Relaxed structures: F-43m ScNiBi(110) on P21/m ZrS3(001)

2 cells of ScNiBi(110) on 3 of ZrS3(001), with [001] along [1-10]; the film is strained by +1.7% and +1.7% in the plane and −1.1% along its normal. The learned potential PET-MAD placed the film on the substrate, for up to three pairs of terminations. DFT then relaxed up to 6 Å on each side of the interface, with the rest of the substrate held and the rest of the film rigid, and the same atoms of each slab alone.

The interface (22 Bi, 22 Ni, 54 S, 22 Sc and 18 Zr atoms), relaxed in r2SCAN+rVV10:
138
Lattice="3.6367 5.1429 0 -7.2734 5.1429 0 0 0 61.44" pbc="T T F"
S -2.734 1.978 6.761
S 0.903 1.978 6.761
S -6.364 5.057 6.755
S -2.727 5.057 6.755
S 0.91 5.057 6.755
S -2.734 7.121 6.761
Zr -0.911 0.947 8.33
Zr -4.548 6.089 8.33
Zr -0.911 6.089 8.33
S -4.546 3.519 9.243
S -0.909 3.518 9.243
S -4.546 8.661 9.243
S -6.365 6.085 10.194
S -2.728 6.085 10.194
S 0.908 6.085 10.194
Zr -2.727 3.515 11.106
Zr 0.909 3.515 11.106
Zr -2.727 8.658 11.106
S -0.909 2.474 12.665
S -4.546 4.537 12.685
S -0.909 4.537 12.685
S 2.728 4.537 12.685
S -4.546 7.617 12.665
S -0.909 7.617 12.665
S -2.727 3.149 15.725
S 0.909 3.149 15.725
S -6.364 6.229 15.705
S -2.727 6.229 15.705
S 0.909 6.229 15.705
S -2.727 8.292 15.725
Zr -0.909 2.108 17.285
Zr -4.546 7.251 17.285
Zr -0.909 7.251 17.285
S -4.546 4.681 18.182
S -0.909 4.681 18.182
S 2.728 4.681 18.182
S -2.727 2.108 19.155
S 0.909 2.108 19.155
S -2.727 7.251 19.155
Zr -6.364 4.681 20.052
Zr -2.727 4.681 20.052
Zr 0.909 4.681 20.052
S -4.546 3.64 21.612
S -0.909 3.64 21.612
S -4.546 5.703 21.632
S -0.909 5.703 21.632
S 2.728 5.703 21.632
S -4.546 8.783 21.612
S -2.727 2.251 24.652
S 0.909 2.251 24.652
S -2.727 4.315 24.672
S 0.909 4.315 24.672
S -2.727 7.394 24.652
S -2.727 9.458 24.672
Zr -4.546 3.274 26.231
Zr -0.909 3.274 26.231
Zr -4.546 8.417 26.231
S -0.918 0.672 27.148
S -4.564 5.869 27.149
S -0.918 5.845 27.182
S -2.755 3.265 28.083
S 0.918 3.27 28.085
S -2.725 8.415 28.12
Zr 0.935 5.79 29.041
Zr -2.779 5.878 29.017
Zr -6.388 5.847 29.05
S -0.927 1.993 30.294
S -4.537 4.636 30.374
S -0.961 4.566 30.524
S -4.624 7.247 30.579
S 2.673 4.321 30.765
S -0.918 6.772 30.87
Sc 0.548 4.662 32.645
Sc -3.101 7.168 32.683
Ni -4.022 9.727 32.906
Bi -1.343 1.973 33.025
Ni -0.361 7.18 32.953
Bi -5.024 4.484 33.058
Sc 0.527 0.793 35.043
Bi 2.338 3.322 34.98
Ni -0.348 3.373 35.022
Ni -3.994 5.932 34.988
Bi -1.29 5.89 34.999
Sc -3.079 3.368 35.081
Bi -1.29 2.051 37.193
Bi -4.933 4.627 37.184
Sc 0.543 4.639 37.17
Ni 3.259 4.632 37.18
Sc -3.103 7.211 37.162
Ni -0.379 7.206 37.189
Sc 0.532 0.778 39.34
Sc -3.105 3.349 39.34
Bi 2.344 3.34 39.341
Ni -0.375 3.35 39.34
Ni -4.011 5.922 39.34
Bi -1.293 5.912 39.341
Bi -1.293 2.055 41.508
Bi -4.93 4.626 41.508
Sc 0.532 4.635 41.507
Ni 3.262 4.636 41.507
Sc -3.105 7.206 41.507
Ni -0.375 7.207 41.507
Sc 0.532 0.778 43.674
Sc -3.105 3.349 43.674
Bi 2.344 3.34 43.675
Ni -0.375 3.35 43.674
Ni -4.011 5.922 43.674
Bi -1.293 5.912 43.675
Bi -1.293 2.055 45.842
Bi -4.93 4.626 45.842
Sc 0.532 4.635 45.841
Ni 3.262 4.636 45.841
Sc -3.105 7.206 45.841
Ni -0.375 7.207 45.841
Sc 0.532 0.778 48.008
Sc -3.105 3.349 48.008
Bi 2.344 3.34 48.009
Ni -0.375 3.35 48.008
Ni -4.011 5.922 48.008
Bi -1.293 5.912 48.009
Ni 3.27 4.641 50.149
Ni -0.367 7.212 50.149
Bi -1.293 2.054 50.169
Bi -4.93 4.626 50.169
Sc 0.534 4.637 50.154
Sc -3.103 7.209 50.154
Ni -0.377 3.348 52.339
Bi 2.331 3.329 52.299
Ni -4.013 5.92 52.339
Bi -1.306 5.9 52.299
Sc 0.533 0.776 52.376
Sc -3.103 3.348 52.376
Ni 3.322 4.716 54.296
Ni -0.315 7.287 54.296
Sc 0.602 4.74 54.353
Sc -3.035 7.312 54.353
Bi -1.261 2.095 54.669
Bi -4.897 4.667 54.669

The strained slab of F-43m ScNiBi(110) alone (22 Bi, 22 Ni and 22 Sc atoms), relaxed in r2SCAN+rVV10:
66
Lattice="3.6367 5.1429 0 -7.2734 5.1429 0 0 0 35.84" pbc="T T F"
Bi -1.275 2.132 6.909
Bi -4.912 4.704 6.909
Sc 0.572 4.745 7.255
Ni 3.262 4.691 7.308
Sc -3.065 7.317 7.255
Ni -0.374 7.263 7.308
Sc 0.486 0.766 9.218
Sc -3.151 3.337 9.217
Bi 2.281 3.306 9.296
Ni -0.393 3.38 9.259
Bi -1.355 5.877 9.296
Ni -4.03 5.952 9.259
Bi -1.336 2.048 11.41
Bi -4.972 4.619 11.41
Sc 0.496 4.638 11.435
Ni 3.215 4.626 11.439
Sc -3.141 7.209 11.435
Ni -0.422 7.197 11.439
Sc 0.484 0.764 13.586
Sc -3.153 3.335 13.586
Ni -0.423 3.336 13.586
Bi 2.296 3.326 13.586
Ni -4.06 5.908 13.586
Bi -1.341 5.898 13.586
Bi -1.341 2.041 15.753
Bi -4.978 4.612 15.753
Sc 0.484 4.621 15.753
Ni 3.214 4.622 15.753
Sc -3.153 7.192 15.753
Ni -0.423 7.194 15.753
Sc 0.484 0.764 17.92
Sc -3.153 3.335 17.92
Ni -0.423 3.336 17.92
Bi 2.296 3.326 17.92
Ni -4.06 5.908 17.92
Bi -1.341 5.898 17.92
Bi -1.341 2.041 20.087
Bi -4.978 4.612 20.087
Sc 0.484 4.621 20.087
Ni 3.214 4.622 20.087
Sc -3.153 7.192 20.087
Ni -0.423 7.194 20.087
Sc 0.484 0.764 22.254
Sc -3.153 3.335 22.254
Ni -0.423 3.336 22.254
Bi 2.296 3.326 22.254
Ni -4.06 5.908 22.254
Bi -1.341 5.898 22.254
Bi -1.341 2.041 24.415
Bi -4.978 4.612 24.415
Sc 0.486 4.623 24.4
Ni 3.221 4.627 24.394
Sc -3.151 7.195 24.4
Ni -0.415 7.198 24.394
Bi 2.283 3.315 26.545
Bi -1.354 5.886 26.545
Sc 0.485 0.762 26.622
Sc -3.152 3.334 26.622
Ni -0.425 3.334 26.585
Ni -4.062 5.906 26.585
Ni 3.274 4.702 28.542
Ni -0.363 7.273 28.542
Sc 0.553 4.727 28.599
Sc -3.083 7.298 28.599
Bi -1.309 2.082 28.915
Bi -4.946 4.653 28.915
